Relaxed surfaces of FeCrTeO6 (P-421m)

Miller indices refer to the conventional cell with roughly a = 4.6 Å, c = 9.0 Å. A slab's termination, or an adsorbate's site, needn't be the most stable one. Unless it was free, the lattice is the bulk crystal's, which may come from another functional.

A (110) slab (8 Cr, 8 Fe, 48 O and 8 Te atoms), relaxed in r2SCAN:
72
Lattice="6.4923 0 0 0 9.0339 0 0 0 26.6408" pbc="T T F"
O 1.623 0.852 7.128
O 1.623 3.772 7.175
O 1.623 6.586 7.289
Te 1.623 2.289 8.328
O 3.621 2.276 8.349
O 6.118 2.276 8.349
Fe 1.623 8.316 8.255
Cr 1.623 5.273 8.366
Te 4.869 6.787 8.443
O 3.607 8.308 8.355
O 6.132 8.308 8.355
O 3.591 5.137 8.463
O 6.148 5.137 8.463
Fe 4.869 0.804 8.625
Cr 4.869 3.75 8.624
O 1.623 0.864 9.666
O 1.623 3.721 9.687
O 1.623 6.783 9.734
O 4.869 6.777 10.352
O 4.869 0.821 10.518
O 4.869 3.741 10.499
Fe 1.623 0.776 11.594
Cr 1.623 3.752 11.645
Te 1.623 6.76 11.632
O 0.302 2.283 11.719
O 2.944 2.283 11.719
O 0.364 5.284 11.674
O 2.883 5.284 11.674
Cr 4.869 5.309 11.717
O 0.365 8.221 11.686
O 2.881 8.221 11.686
Te 4.869 2.276 11.794
Fe 4.869 8.241 11.769
O 4.869 0.805 13.004
O 4.869 3.785 12.983
O 4.869 6.752 13.041
O 1.623 0.805 13.637
O 1.623 6.752 13.6
O 1.623 3.785 13.658
Te 1.623 2.276 14.847
O 3.548 2.283 14.922
O 6.19 2.283 14.922
Cr 1.623 5.309 14.924
Fe 1.623 8.241 14.872
Fe 4.869 0.776 15.047
Cr 4.869 3.752 14.996
O 3.61 5.284 14.967
O 6.129 5.284 14.967
Te 4.869 6.76 15.009
O 3.611 8.221 14.955
O 6.127 8.221 14.955
O 1.623 0.821 16.123
O 1.623 3.741 16.142
O 1.623 6.777 16.289
O 4.869 6.783 16.907
O 4.869 0.864 16.975
O 4.869 3.721 16.954
Fe 1.623 0.804 18.016
Cr 1.623 3.75 18.017
O 0.345 5.137 18.177
O 2.902 5.137 18.177
Te 1.623 6.787 18.198
O 0.375 2.276 18.292
O 2.871 2.276 18.292
Te 4.869 2.289 18.313
Cr 4.869 5.273 18.275
O 0.361 8.308 18.285
O 2.886 8.308 18.285
Fe 4.869 8.316 18.386
O 4.869 6.586 19.352
O 4.869 0.852 19.513
O 4.869 3.772 19.466

A (100) slab (6 Cr, 6 Fe, 36 O and 6 Te atoms), relaxed in r2SCAN:
54
Lattice="4.5908 0 0 0 9.0339 0 0 0 27.6112" pbc="T T F"
O 3.837 0.863 7.061
O 3.87 3.729 7.112
O 3.952 6.692 7.128
Fe 4.4 8.227 7.967
Te 4.503 2.26 8.117
Cr 4.527 5.275 8.097
O 0.992 0.837 8.845
O 0.988 3.719 8.89
O 1.015 6.778 8.893
O 3.242 2.267 9.506
O 3.206 5.26 9.492
O 3.192 8.236 9.5
Te 2.264 6.758 10.329
Fe 2.233 0.756 10.377
Cr 2.268 3.739 10.373
O 1.36 5.281 11.208
O 1.361 8.214 11.222
O 1.309 2.275 11.273
O 3.608 6.755 11.729
O 3.657 0.819 11.794
O 3.658 3.753 11.799
Fe 4.549 8.252 12.647
Te 4.555 2.277 12.669
Cr 4.559 5.289 12.65
O 0.862 0.815 13.533
O 0.869 3.754 13.536
O 0.907 6.76 13.558
O 3.203 2.274 14.053
O 3.165 5.28 14.076
O 3.158 8.219 14.079
Te 2.26 6.757 14.943
Fe 2.253 0.782 14.964
Cr 2.263 3.745 14.961
O 1.362 5.281 15.812
O 1.361 8.215 15.817
O 1.312 2.279 15.882
O 3.603 6.759 16.339
O 3.655 0.82 16.39
O 3.654 3.752 16.404
Cr 4.563 5.295 17.238
Fe 4.527 8.278 17.235
Te 4.558 2.276 17.283
O 0.897 0.798 18.11
O 0.911 3.774 18.118
O 0.948 6.766 18.104
O 3.311 2.256 18.719
O 3.284 5.315 18.723
O 3.288 8.196 18.768
Cr 2.231 3.758 19.513
Te 2.207 6.773 19.494
Fe 2.103 0.807 19.644
O 1.654 2.342 20.482
O 1.573 5.304 20.498
O 1.541 8.17 20.551

A (210) slab (12 Cr, 12 Fe, 72 O and 12 Te atoms, net moment 2 μB), relaxed in r2SCAN with the first 48 atoms held:
108
Lattice="9.0339 0 0 0 10.2653 0 0 0 27.2303" pbc="T T F"
O 2.276 0.809 11.246
O 5.281 0.864 11.264
O 8.217 0.868 11.266
O 6.758 5.547 11.443
O 0.817 5.528 11.502
O 3.753 5.529 11.498
Fe 0.779 2.053 11.661
Cr 3.746 2.053 11.661
Te 6.755 2.053 11.661
O 0.817 8.844 11.82
O 3.753 8.842 11.823
O 6.758 8.824 11.878
O 5.281 3.242 12.057
O 8.217 3.239 12.056
O 2.276 3.297 12.075
Te 2.278 5.133 12.687
Cr 5.288 5.133 12.687
Fe 8.255 5.133 12.687
O 2.276 6.968 13.299
O 5.281 7.023 13.317
O 8.217 7.027 13.319
O 6.758 1.441 13.496
O 0.817 1.422 13.555
O 3.753 1.423 13.551
Fe 0.779 8.212 13.714
Cr 3.746 8.212 13.714
Te 6.755 8.212 13.714
O 0.817 4.737 13.873
O 3.753 4.736 13.876
O 6.758 4.718 13.931
O 5.281 9.401 14.11
O 8.217 9.398 14.109
O 2.276 9.456 14.128
Te 2.278 1.027 14.74
Cr 5.288 1.027 14.74
Fe 8.255 1.027 14.74
O 2.276 2.862 15.352
O 5.281 2.917 15.37
O 8.217 2.921 15.372
O 6.758 7.6 15.549
O 0.817 7.581 15.608
O 3.753 7.582 15.604
Fe 0.779 4.106 15.767
Cr 3.746 4.106 15.767
Te 6.755 4.106 15.767
O 0.817 0.631 15.926
O 3.753 0.63 15.93
O 6.758 0.612 15.984
O 8.181 9.164 7.022
O 2.352 9.27 6.97
O 5.309 9.261 6.973
O 0.837 3.517 7.386
O 3.777 3.463 7.42
Fe 0.829 10.088 7.53
O 6.589 3.584 7.554
Te 6.773 10.241 7.638
Cr 3.732 10.258 7.614
O 8.154 1.294 7.723
O 2.237 1.249 7.877
O 5.295 1.265 7.927
Fe 8.309 3.132 8.438
Te 2.281 3.079 8.507
Cr 5.294 3.103 8.527
O 2.291 5.033 9.117
O 5.129 4.963 9.246
O 8.317 4.992 9.153
O 0.808 9.646 9.445
O 6.759 9.624 9.419
O 3.757 9.663 9.442
Te 6.784 6.154 9.604
Fe 0.803 6.1 9.694
Cr 3.766 6.132 9.724
O 0.847 2.698 9.789
O 3.741 2.68 9.794
O 6.785 2.67 9.851
O 2.269 7.43 9.913
O 5.157 7.387 9.978
O 8.308 7.376 9.989
Te 2.27 9.252 10.626
Cr 5.269 9.25 10.657
Fe 8.278 9.233 10.662
O 2.278 5.318 16.121
O 5.267 5.304 16.139
O 8.216 5.269 16.186
Te 2.273 7.132 16.841
Cr 5.278 7.152 16.834
Fe 8.292 7.1 16.909
O 5.143 9.041 17.349
O 8.329 9.02 17.432
O 2.26 9.019 17.545
O 6.743 3.501 17.598
O 0.836 3.512 17.662
O 3.725 3.567 17.684
Fe 0.738 10.238 17.691
Cr 3.702 10.253 17.688
Te 6.764 10.15 17.826
O 3.755 6.748 17.95
O 6.59 6.867 17.892
O 0.841 6.717 17.987
O 5.069 1.239 18.269
O 8.422 1.165 18.344
O 2.25 1.128 18.41
Cr 5.2 2.918 18.808
Fe 8.224 2.936 18.915
Te 2.223 2.968 18.87
O 6.532 2.988 19.885
O 3.712 2.907 20.033
O 0.808 3.003 20.092

A (101) slab (6 Cr, 6 Fe, 36 O and 6 Te atoms), relaxed in r2SCAN:
54
Lattice="4.5908 0 0 0 10.1334 0 0 0 25.3994" pbc="T T F"
O 3.05 2.973 7.144
O 3.859 8.045 7.133
O 1.087 4.843 7.242
O 1.259 9.844 7.31
Cr 2.231 1.267 7.523
Fe 0.061 6.342 7.496
O 3.652 0.627 8.521
Te 2.258 4.004 8.506
O 3.256 5.66 8.534
Te 0.045 9.055 8.541
O 1.238 2.315 8.691
O 1.029 7.394 8.779
O 3.572 3.32 9.823
O 3.296 8.427 9.831
Cr 4.543 1.612 9.995
O 1.371 4.88 9.987
Fe 2.337 6.689 10.035
O 0.909 9.994 10.027
O 3.18 0.944 11.234
Fe 4.573 4.233 11.285
O 3.704 6.057 11.277
Cr 2.301 9.314 11.309
O 0.925 2.495 11.455
O 1.365 7.594 11.499
O 3.185 3.565 12.576
O 3.694 8.675 12.603
Te 2.294 1.868 12.679
Te 4.59 6.96 12.719
O 1.398 0.153 12.796
O 0.89 5.263 12.822
O 3.66 1.233 13.9
O 3.22 6.333 13.944
O 1.409 2.771 14.121
Fe 2.277 4.595 14.113
Cr 0.005 9.647 14.09
O 0.884 7.884 14.164
Fe 0.042 2.139 15.364
O 3.667 3.948 15.411
Cr 2.247 7.216 15.404
O 3.204 8.968 15.372
O 1 0.402 15.568
O 1.276 5.508 15.575
O 3.324 1.434 16.62
O 3.533 6.512 16.707
O 0.96 3.167 16.865
Te 4.553 4.823 16.893
O 1.356 8.201 16.877
Te 2.341 9.906 16.858
Fe 2.356 2.486 17.903
Cr 4.526 7.56 17.876
O 3.553 9.116 18.089
O 3.382 3.984 18.156
O 1.563 0.783 18.266
O 0.754 5.854 18.255
